Relaxed surfaces of BeIn2Se4 (I-4)

Miller indices refer to the conventional cell with roughly a = 5.5 Å, c = 11.3 Å. A slab's termination, or an adsorbate's site, needn't be the most stable one. Unless it was free, the lattice is the bulk crystal's, which may come from another functional.

A (101) slab (3 Be, 6 In and 12 Se atoms), relaxed in r2SCAN+rVV10 with the first 7 atoms held:
21
Lattice="5.5586 0 0 -2.7793 6.3257 0 0 0 28.3213" pbc="T T F"
Se -1.676 5.757 12.163
Be 2.779 3.883 12.777
Se 4.154 2.129 13.148
In 2.779 0.11 14.025
Se 1.676 4.549 14.633
In 0 2.662 15.274
Se 1.405 0.657 16.158
Se 1.054 1.867 7.134
Se -1.433 4.689 8.132
Be 0.292 0.291 8.292
In 2.722 2.595 8.85
Se 4.345 0.745 9.785
In 0.015 5.049 10.258
Se 1.461 3.105 11.155
Se 3.9 3.277 17.204
Be 2.758 1.453 17.747
Se 1.218 5.9 18.111
In -0.046 3.814 19.149
Se 1.74 2.024 19.725
In -2.457 6.22 19.754
Se -1.401 4.492 21.22

A (100) slab (4 Be, 8 In and 16 Se atoms), relaxed in r2SCAN+rVV10:
28
Lattice="5.5586 0 0 0 11.3649 0 0 0 26.0289" pbc="T T F"
Se 1.337 10.091 7.09
Se 3.902 6.873 7.368
In 0 8.39 8.452
Be 3.105 6.096 9.141
In 2.433 10.875 9.179
Se 4.157 4.31 9.917
Se 1.096 1.455 10.237
Se 1.597 7.202 10.223
Se 4.38 9.895 10.446
Be 5.538 0.052 11.632
In 2.801 2.873 11.621
In 0.025 5.707 11.621
Se 1.369 9.984 12.73
Se 4.445 1.428 13.009
Se 3.893 7.11 13.02
Se 1.41 4.301 13.299
In 2.754 0.024 14.408
Be 2.8 5.734 14.397
In 5.537 8.555 14.408
Se 3.958 4.212 15.583
Se 1.182 1.52 15.806
Se 1.683 7.137 15.792
Se 4.181 9.992 16.112
Be 5.232 0.414 16.888
In 0.346 5.192 16.85
In 2.78 2.707 17.577
Se 4.436 1.19 18.661
Se 1.442 4.408 18.939

A (103) slab (4 Be, 8 In and 16 Se atoms), relaxed in r2SCAN+rVV10 with the first 12 atoms held:
28
Lattice="5.5586 0 0 -2.7793 10.0901 0 0 0 25.9146" pbc="T T F"
In 2.779 4.104 10.525
Se -1.104 6.06 10.901
In 2.779 8 11.307
Se 1.375 0.099 11.544
Be 0 1.807 12.09
Se 1.104 3.739 12.484
Se 1.405 7.42 13.431
In 0 9.601 13.655
Se 4.455 1.467 14.032
In 2.779 3.407 14.438
Se -1.405 5.596 14.674
Be 2.779 7.304 15.22
Se 1.066 0.66 6.807
Se -1.072 6.517 6.983
In 3.131 8.465 7.67
Se 1.423 4.589 8.348
In 0.247 2.318 8.466
Be -0.044 6.315 8.884
Se 1.132 8.282 9.295
Se 4.12 1.856 10.309
Se -1.682 9.259 15.602
Se 1.374 2.799 16.502
In -0.062 5.006 16.913
Se 1.683 6.987 17.173
In 0.317 9.173 17.275
Be 3.07 2.826 17.931
Se 3.987 0.995 18.53
Se 3.968 4.527 18.832

A (110) slab (4 Be, 8 In and 16 Se atoms), relaxed in r2SCAN+rVV10 with the first 12 atoms held:
28
Lattice="6.9094 0 0 -2.4375 6.4651 0 0 0 28.5011" pbc="T T F"
In 3.455 0 11.313
Se 5.856 0.961 11.526
Se 4.637 4.22 13.087
Be 0 0 13.279
In 2.236 3.233 13.279
Se 2.159 0.637 13.47
Se 5.638 0.647 15.031
In -1.219 3.233 15.244
Se 1.183 4.194 15.457
Se 2.401 0.987 17.018
In 0 0 17.209
Be 2.236 3.233 17.209
Se 5.586 0.667 7.206
Se 1.337 4.188 7.552
In -0.829 3.034 7.854
Se 2.387 0.994 9.174
Be 2.229 3.261 9.301
In 4.46 6.453 9.279
Se 4.375 3.899 9.606
Se 0.97 3.882 11.15
Se 4.392 3.866 17.493
Se 0.938 3.851 18.987
In 1.061 6.427 19.133
Se 5.889 0.97 19.446
In 2.771 3.208 20.66
Be -2.193 6.302 20.795
Se 2.239 0.698 21.332
Se 4.539 4.491 21.846
